Relaxed crystal structures

Li2Se (Fm-3m), relaxed in r2SCAN:
{"group": "Fm-3m", "cell": {"a": 5.985}, "sites": [["Li", "8c", 0.25, 0.25, 0.25], ["Se", "4a", 0, 0, 0]]}

LiZnAs (F-43m), relaxed in r2SCAN:
{"group": "F-43m", "cell": {"a": 5.905}, "sites": [["Li", "4b", 0.5, 0.5, 0.5], ["Zn", "4a", 0, 0, 0], ["As", "4c", 0.25, 0.25, 0.25]]}

LiGaSi (F-43m), relaxed in r2SCAN:
{"group": "F-43m", "cell": {"a": 5.859}, "sites": [["Li", "4b", 0.5, 0.5, 0.5], ["Ga", "4a", 0, 0, 0], ["Si", "4c", 0.25, 0.25, 0.25]]}

Li2RuZn3 (P-3m1), relaxed in r2SCAN:
{"group": "P-3m1", "cell": {"a": 4.27, "c": 5.131}, "sites": [["Ru", "1a", 0, 0, 0], ["Zn", "1b", 0, 0, 0.5], ["Zn", "2d", "1/3", "2/3", 0.1524], ["Li", "2d", "1/3", "2/3", 0.6761]]}

Li2OsZn3 (P-3m1), relaxed in r2SCAN:
{"group": "P-3m1", "cell": {"a": 4.284, "c": 5.123}, "sites": [["Os", "1a", 0, 0, 0], ["Zn", "1b", 0, 0, 0.5], ["Zn", "2d", "1/3", "2/3", 0.1539], ["Li", "2d", "1/3", "2/3", 0.6799]]}

Li2IrCuZn2 (P-3m1), relaxed in r2SCAN:
{"group": "P-3m1", "cell": {"a": 4.19, "c": 5.157}, "sites": [["Ir", "1a", 0, 0, 0], ["Cu", "1b", 0, 0, 0.5], ["Zn", "2d", "1/3", "2/3", 0.1669], ["Li", "2d", "1/3", "2/3", 0.6803]]}

Li2IrAuZn2 (P-3m1), relaxed in r2SCAN:
{"group": "P-3m1", "cell": {"a": 4.205, "c": 5.483}, "sites": [["Ir", "1a", 0, 0, 0], ["Au", "1b", 0, 0, 0.5], ["Zn", "2d", "1/3", "2/3", 0.1561], ["Li", "2d", "1/3", "2/3", 0.6875]]}

LiAu (Pm-3m), relaxed in r2SCAN:
{"group": "Pm-3m", "cell": {"a": 3.093}, "sites": [["Au", "1a", 0, 0, 0], ["Li", "1b", 0.5, 0.5, 0.5]]}

Li2ZnGe3 (P3m1), relaxed in r2SCAN:
{"group": "P3m1", "cell": {"a": 4.163, "c": 6.799}, "sites": [["Zn", "1b", "1/3", "2/3", 0.06], ["Ge", "1b", "1/3", "2/3", 0.4463], ["Ge", "1c", "2/3", "1/3", 0.59], ["Ge", "1c", "2/3", "1/3", 0.9716], ["Li", "1a", 0, 0, 0.2197], ["Li", "1a", 0, 0, 0.807]]}

Li2NiCu2Zn (C2/m), relaxed in r2SCAN:
{"group": "C2/m", "cell": {"a": 8.304, "b": 4.846, "c": 4.798, "beta": 123.66}, "sites": [["Ni", "2a", 0, 0, 0], ["Zn", "2c", 0, 0, 0.5], ["Cu", "4e", 0.25, 0.25, 0], ["Li", "4i", 0.3771, 0, 0.6353]]}

Li2IrCuZn2 (P3m1), relaxed in r2SCAN:
{"group": "P3m1", "cell": {"a": 4.242, "c": 5.059}, "sites": [["Ir", "1a", 0, 0, 0], ["Zn", "1a", 0, 0, 0.498], ["Cu", "1b", "1/3", "2/3", 0.1809], ["Zn", "1c", "2/3", "1/3", 0.8603], ["Li", "1b", "1/3", "2/3", 0.7], ["Li", "1c", "2/3", "1/3", 0.3302]]}

LiGaGe (P63mc), relaxed in r2SCAN:
{"group": "P6_3mc", "cell": {"a": 4.171, "c": 6.792}, "sites": [["Ga", "2b", "1/3", "2/3", 0.059], ["Ge", "2b", "1/3", "2/3", 0.4434], ["Li", "2a", 0, 0, 0.2607]]}
